Relaxed structures from a DFT study of C2H2 adsorbed on a free monolayer of MoS2

They can include metastable forms and reference structures, such as a clean host or a free molecule. Learned potentials proposed many of the starting structures, and made any amorphous part.

A slab (C2H2Mo16S32), relaxed in r2SCAN+rVV10 with the first atom held:
52
Lattice="12.6927 0 0 -6.3464 10.9922 0 0 0 24" pbc="T T F"
S 1.587 0.916 5
S 4.758 0.915 5
S 7.932 0.914 5
S 11.105 0.915 5
S -0.001 3.663 5
S 3.172 3.662 5.001
S 6.345 3.663 5.001
S 9.518 3.663 5.001
S -1.588 6.411 5.001
S 1.586 6.41 5
S 4.758 6.411 5.001
S 7.932 6.41 5.001
S -3.174 9.158 5
S -0.001 9.158 5
S 3.172 9.158 5
S 6.345 9.158 5
Mo -0.001 1.831 6.554
Mo 3.173 1.831 6.559
Mo 6.345 1.83 6.554
Mo 9.518 1.831 6.556
Mo -1.587 4.579 6.556
Mo 1.586 4.578 6.556
Mo 4.758 4.579 6.555
Mo 7.932 4.579 6.557
Mo -3.174 7.327 6.556
Mo -0.001 7.327 6.556
Mo 3.172 7.327 6.556
Mo 6.345 7.327 6.556
Mo -4.761 10.075 6.554
Mo -1.588 10.075 6.554
Mo 1.586 10.075 6.555
Mo 4.759 10.075 6.555
S 1.584 0.914 8.109
S 4.761 0.913 8.11
S 7.931 0.914 8.111
S 11.106 0.915 8.11
S -0.001 3.662 8.111
S 3.172 3.664 8.112
S 6.344 3.661 8.111
S 9.519 3.663 8.111
S -1.588 6.411 8.111
S 1.585 6.41 8.111
S 4.758 6.41 8.111
S 7.932 6.411 8.111
S -3.174 9.16 8.111
S -0.001 9.159 8.111
S 3.172 9.159 8.111
S 6.346 9.159 8.111
H 4.616 2.599 11.209
C 3.716 2.044 11.316
C 2.702 1.417 11.44
H 1.803 0.861 11.552

A slab (C2H2Mo16S32), relaxed in r2SCAN+rVV10 with the first atom held:
52
Lattice="12.6927 0 0 -6.3464 10.9922 0 0 0 24" pbc="T T F"
S 1.587 0.916 5
S 4.758 0.916 5
S 7.933 0.915 5
S 11.105 0.915 5
S 0.001 3.665 4.999
S 3.173 3.664 5.002
S 6.345 3.665 4.999
S 9.519 3.664 4.999
S -1.585 6.413 4.999
S 1.587 6.413 5.002
S 4.759 6.413 5.002
S 7.931 6.412 4.999
S -3.173 9.162 4.999
S -0.001 9.161 5.002
S 3.173 9.16 5.002
S 6.346 9.161 5.003
Mo -0.001 1.833 6.553
Mo 3.173 1.832 6.557
Mo 6.346 1.832 6.553
Mo 9.519 1.832 6.555
Mo -1.587 4.58 6.554
Mo 1.586 4.58 6.557
Mo 4.759 4.58 6.557
Mo 7.932 4.58 6.555
Mo -3.173 7.328 6.552
Mo 0 7.329 6.557
Mo 3.173 7.328 6.558
Mo 6.346 7.328 6.557
Mo -4.759 10.077 6.557
Mo -1.587 10.076 6.557
Mo 1.586 10.076 6.557
Mo 4.759 10.077 6.557
S 1.583 0.918 8.11
S 4.762 0.918 8.11
S 7.932 0.917 8.11
S 11.106 0.918 8.111
S -0.001 3.664 8.11
S 3.173 3.664 8.113
S 6.346 3.663 8.11
S 9.519 3.665 8.11
S -1.588 6.412 8.11
S 1.585 6.412 8.112
S 4.76 6.412 8.113
S 7.934 6.412 8.11
S -3.173 9.156 8.109
S -0.001 9.161 8.113
S 3.172 9.161 8.113
S 6.347 9.161 8.113
H -4.63 10.18 11.135
C -3.699 10.672 11.279
C 3.697 0.234 11.44
H 4.629 0.726 11.583

A slab (C2H2Mo16S32), relaxed in r2SCAN+rVV10 with the first atom held:
52
Lattice="12.6927 0 0 -6.3464 10.9922 0 0 0 24" pbc="T T F"
S 1.587 0.916 5
S 4.762 0.915 4.999
S 7.934 0.915 4.999
S 11.11 0.916 4.999
S 0.002 3.664 5.001
S 3.174 3.665 4.999
S 6.348 3.664 4.999
S 9.523 3.665 4.998
S -1.584 6.413 5.001
S 1.588 6.413 5.001
S 4.76 6.412 4.998
S 7.937 6.413 4.998
S -3.172 9.161 5.001
S 0.002 9.16 5.002
S 3.175 9.161 5.002
S 6.349 9.162 4.998
Mo 0.002 1.832 6.557
Mo 3.175 1.833 6.552
Mo 6.348 1.832 6.554
Mo 9.521 1.833 6.552
Mo -1.584 4.58 6.556
Mo 1.588 4.58 6.556
Mo 4.762 4.58 6.554
Mo 7.935 4.58 6.554
Mo -3.171 7.329 6.556
Mo 0.002 7.329 6.557
Mo 3.176 7.328 6.556
Mo 6.349 7.328 6.551
Mo -4.758 10.077 6.557
Mo -1.585 10.076 6.556
Mo 1.588 10.077 6.556
Mo 4.763 10.077 6.556
S 1.591 0.918 8.109
S 4.761 0.917 8.11
S 7.936 0.918 8.11
S 11.106 0.918 8.109
S 0.002 3.664 8.113
S 3.176 3.663 8.11
S 6.349 3.665 8.109
S 9.521 3.664 8.11
S -1.585 6.412 8.112
S 1.589 6.412 8.112
S 4.764 6.412 8.11
S 7.934 6.412 8.109
S -3.172 9.161 8.113
S 0.002 9.161 8.112
S 3.177 9.161 8.112
S 6.349 9.156 8.108
H 4.888 10.174 11.137
C 5.828 10.65 11.279
C 0.541 0.194 11.44
H 1.481 0.67 11.581

A slab (C2H2Mo16S32), relaxed in r2SCAN+rVV10 with the first atom held:
52
Lattice="12.6927 0 0 -6.3464 10.9922 0 0 0 24" pbc="T T F"
S 1.587 0.916 5
S 4.761 0.915 5.001
S 7.934 0.916 5.001
S 11.107 0.917 4.997
S 0 3.663 4.999
S 3.174 3.663 4.998
S 6.346 3.662 4.997
S 9.521 3.663 4.997
S -1.586 6.412 5
S 1.586 6.412 4.998
S 4.76 6.412 4.997
S 7.935 6.413 4.997
S -3.172 9.16 5
S 0.001 9.16 5.001
S 3.172 9.16 4.997
S 6.349 9.16 4.997
Mo 0 1.831 6.555
Mo 3.174 1.832 6.555
Mo 6.347 1.832 6.555
Mo 9.522 1.833 6.555
Mo -1.586 4.58 6.555
Mo 1.587 4.58 6.553
Mo 4.76 4.58 6.553
Mo 7.934 4.58 6.55
Mo -3.172 7.328 6.554
Mo 0 7.328 6.555
Mo 3.174 7.328 6.553
Mo 6.347 7.328 6.552
Mo -4.759 10.076 6.554
Mo -1.586 10.076 6.556
Mo 1.588 10.075 6.555
Mo 4.761 10.075 6.55
S 1.586 0.916 8.111
S 4.76 0.916 8.111
S 7.935 0.916 8.112
S 11.108 0.912 8.107
S 0.002 3.664 8.109
S 3.174 3.665 8.109
S 6.348 3.666 8.108
S 9.518 3.667 8.107
S -1.586 6.411 8.111
S 1.588 6.412 8.109
S 4.761 6.412 8.107
S 7.933 6.411 8.108
S -3.173 9.159 8.11
S 0.001 9.159 8.111
S 3.176 9.159 8.108
S 6.346 9.16 8.108
H 9.428 1.752 10.99
C 10.317 2.273 11.255
C -1.375 2.862 11.553
H -0.488 3.383 11.82
